Relaxed crystal structures

KMgCl3 (Pm-3m), relaxed in r2SCAN+rVV10:
{"group": "Pm-3m", "cell": {"a": 4.936}, "sites": [["K", "1a", 0, 0, 0], ["Mg", "1b", 0.5, 0.5, 0.5], ["Cl", "3c", 0, 0.5, 0.5]]}

RbSrCl3 (Pm-3m), relaxed in r2SCAN+rVV10:
{"group": "Pm-3m", "cell": {"a": 5.606}, "sites": [["Rb", "1a", 0, 0, 0], ["Sr", "1b", 0.5, 0.5, 0.5], ["Cl", "3c", 0, 0.5, 0.5]]}

KSnCl3 (Pm-3m), relaxed in r2SCAN+rVV10:
{"group": "Pm-3m", "cell": {"a": 5.49}, "sites": [["K", "1a", 0, 0, 0], ["Sn", "1b", 0.5, 0.5, 0.5], ["Cl", "3c", 0, 0.5, 0.5]]}

CsCaCl3 (Pm-3m), relaxed in r2SCAN+rVV10:
{"group": "Pm-3m", "cell": {"a": 5.367}, "sites": [["Cs", "1a", 0, 0, 0], ["Ca", "1b", 0.5, 0.5, 0.5], ["Cl", "3c", 0, 0.5, 0.5]]}
